Relaxed point defects in InIrO4 (P21/c)

Each is one defect in a periodic cell, named by the atoms that it adds and removes. Nearby atoms may have rearranged, and its site needn't be the most stable one. Unless it was free, the lattice is the bulk crystal's, which may come from another functional.

One O vacancy (In16Ir16O63, net moment 0.7 μB), relaxed in r2SCAN:
95
Lattice="1.7777 9.3663 -5.2527 1.7777 -9.3663 -5.2527 -13.2598 0 5.2977" pbc="T T T"
O 0.889 1.349 -8.773
In 2.617 -2.38 -7.853
Ir -0.195 0.003 -7.85
In 2.605 2.438 -7.839
O 1.497 -0.728 -7.204
O 1.461 3.992 -7.163
O -1.245 -1.359 -6.959
O -1.252 3.337 -6.945
O -0.068 5.698 -6.151
O -0.044 -3.712 -6.149
O -5.805 0.97 -6.12
O -0.031 0.992 -6.146
O -2.771 -3.09 -5.914
O -2.763 1.592 -5.904
Ir -1.063 -7.041 -5.233
Ir -1.096 -2.344 -5.249
In -3.978 -0.002 -5.234
In 1.772 0.005 -5.245
Ir -6.835 2.327 -5.191
Ir -1.094 2.347 -5.234
In 1.736 4.72 -5.215
O 0.649 -6.343 -4.566
O 0.584 -1.606 -4.594
O -5.165 3.085 -4.551
O 0.584 3.083 -4.561
O -5.202 -1.576 -4.538
O 0.588 7.825 -4.532
O -2.115 -5.669 -4.319
O -7.938 -0.95 -4.26
O -2.158 -0.982 -4.347
O -2.145 3.705 -4.33
O -6.709 -3.318 -3.497
O -0.947 -3.32 -3.535
O -6.674 1.361 -3.483
O -0.937 1.358 -3.529
O -0.943 6.052 -3.532
O -3.633 -8.589 -3.26
O -3.67 -3.942 -3.293
O -3.651 0.769 -3.298
O -3.659 5.426 -3.279
O -9.414 -3.935 -3.237
In 0.898 -2.379 -2.658
In -4.861 -7.015 -2.589
Ir -7.743 -4.7 -2.587
Ir -1.997 -4.664 -2.609
In -4.872 -2.361 -2.611
Ir -1.998 -0.003 -2.64
In -4.853 2.339 -2.592
In 0.876 2.328 -2.597
Ir -7.718 4.687 -2.593
Ir -1.987 4.678 -2.614
In -4.857 7.025 -2.607
Ir -7.682 -0.026 -2.548
O -0.32 -0.792 -2.03
O -6.061 -5.425 -1.921
O -5.976 -0.67 -1.931
O -6.047 3.939 -1.921
O -0.305 3.937 -1.947
O -6.058 8.615 -1.924
O -8.788 -6.066 -1.668
O -8.779 -1.334 -1.673
O -3.055 -1.343 -1.711
O -8.752 3.284 -1.704
O -3.015 3.314 -1.697
O -8.796 8.013 -1.68
O -7.579 -3.704 -0.879
O -7.521 0.975 -0.854
O -1.803 0.961 -0.909
O -7.584 5.663 -0.863
O -10.196 1.479 -0.761
O -10.295 -3.083 -0.614
O -4.554 -3.062 -0.648
O -4.519 1.604 -0.641
O -10.329 6.312 -0.625
O -10.34 -7.792 -0.548
In 0.036 -0.113 -0.129
In -11.468 -4.7 0.04
In -5.754 -4.673 0.025
Ir -8.62 -2.33 0.037
Ir -2.884 -2.308 0.009
Ir -8.602 2.334 0.026
In -5.725 4.666 0.018
Ir -8.636 7.021 0.029
In -5.733 0.024 0.061
O -6.938 -1.586 0.697
O -6.95 3.095 0.715
O -3.917 -0.96 0.934
O -9.682 3.683 0.926
O -9.651 -5.667 0.954
O -9.664 -0.971 0.952
O -8.46 -3.315 1.757
O -8.454 1.364 1.755
O -11.188 -3.975 1.996
O -11.176 0.767 1.988
Ir -9.506 0.004 2.663
